Relaxed crystal structures

Pd42B18S (P3), no spin, relaxed in r2SCAN:
{"group": "P3", "cell": {"a": 8.077, "c": 14.12}, "sites": [["Pd", "1c", "2/3", "1/3", 0.005], ["Pd", "1c", "2/3", "1/3", 0.3444], ["Pd", "1c", "2/3", "1/3", 0.6741], ["Pd", "1b", "1/3", "2/3", 0.1809], ["Pd", "1b", "1/3", "2/3", 0.5099], ["Pd", "1b", "1/3", "2/3", 0.8375], ["Pd", "3d", 0.7447, 0.9549, 0.1759], ["Pd", "3d", 0.7741, 0.9524, 0.5037], ["Pd", "3d", 0.7721, 0.9498, 0.8341], ["Pd", "3d", 0.2264, 0.0468, 0.3381], ["Pd", "3d", 0.2256, 0.0463, 0.6688], ["Pd", "3d", 0.2583, 0.0678, 0.9956], ["Pd", "3d", 0.5156, 0.8935, 0.0005], ["Pd", "3d", 0.5221, 0.9011, 0.341], ["Pd", "3d", 0.5204, 0.8985, 0.6688], ["Pd", "3d", 0.47, 0.1009, 0.1713], ["Pd", "3d", 0.4816, 0.1019, 0.5048], ["Pd", "3d", 0.4837, 0.102, 0.8329], ["B", "3d", 0.578, 0.7104, 0.2616], ["B", "3d", 0.5838, 0.7178, 0.5863], ["B", "3d", 0.5794, 0.7134, 0.9125], ["B", "3d", 0.4389, 0.3092, 0.0855], ["B", "3d", 0.4153, 0.2787, 0.423], ["B", "3d", 0.414, 0.2793, 0.75], ["S", "1a", 0, 0, 0.0883]]}

Pd28B12O (P3m1), no spin, relaxed in r2SCAN:
{"group": "P3m1", "cell": {"a": 7.705, "c": 9.788}, "sites": [["Pd", "1b", "1/3", "2/3", 0], ["Pd", "1b", "1/3", "2/3", 0.5038], ["Pd", "1c", "2/3", "1/3", 0.2481], ["Pd", "1c", "2/3", "1/3", 0.7508], ["Pd", "3d", 0.1262, 0.8738, 0.075], ["Pd", "3d", 0.1242, 0.8758, 0.5848], ["Pd", "3d", 0.863, 0.137, 0.3468], ["Pd", "3d", 0.8765, 0.1235, 0.8299], ["Pd", "3d", 0.453, 0.547, 0.2645], ["Pd", "3d", 0.4543, 0.5457, 0.7656], ["Pd", "3d", 0.545, 0.455, 0.5171], ["Pd", "3d", 0.5463, 0.4537, 0.0139], ["B", "3d", 0.1926, 0.8074, 0.3919], ["B", "3d", 0.1894, 0.8106, 0.8844], ["B", "3d", 0.8116, 0.1884, 0.6351], ["B", "3d", 0.8075, 0.1925, 0.1363], ["O", "1a", 0, 0, 0.2328]]}

Pd7B3 (P63mc), relaxed in PBEsol:
{"group": "P6_3mc", "cell": {"a": 7.58, "c": 4.837}, "sites": [["Pd", "2b", "1/3", "2/3", 0], ["Pd", "6c", 0.1236, 0.8764, 0.1703], ["Pd", "6c", 0.4545, 0.5455, 0.521], ["B", "6c", 0.1887, 0.8113, 0.772]]}
